Relaxed crystal structures

FeBrCl (P2221), relaxed in r2SCAN+rVV10:
{"group": "P222_1", "cell": {"a": 5.478, "b": 5.245, "c": 5.546}, "sites": [["Fe", "2a", 0.2595, 0, 0], ["Br", "2c", 0, 0.2653, 0.25], ["Cl", "2d", 0.5, 0.7595, 0.25]]}

FeBrCl (P2221), relaxed in r2SCAN:
{"group": "P222_1", "cell": {"a": 5.523, "b": 5.545, "c": 5.566}, "sites": [["Fe", "2a", 0.2576, 0, 0], ["Br", "2c", 0, 0.2535, 0.25], ["Cl", "2d", 0.5, 0.7753, 0.25]]}

MnIBr (P2221), relaxed in r2SCAN+rVV10:
{"group": "P222_1", "cell": {"a": 5.592, "b": 6.213, "c": 5.955}, "sites": [["Mn", "2a", 0.2626, 0, 0], ["I", "2c", 0, 0.2723, 0.25], ["Br", "2d", 0.5, 0.7575, 0.25]]}

FeIBr (P2221), relaxed in r2SCAN+rVV10:
{"group": "P222_1", "cell": {"a": 5.55, "b": 6.007, "c": 5.901}, "sites": [["Fe", "2a", 0.2647, 0, 0], ["I", "2c", 0, 0.2638, 0.25], ["Br", "2d", 0.5, 0.7617, 0.25]]}
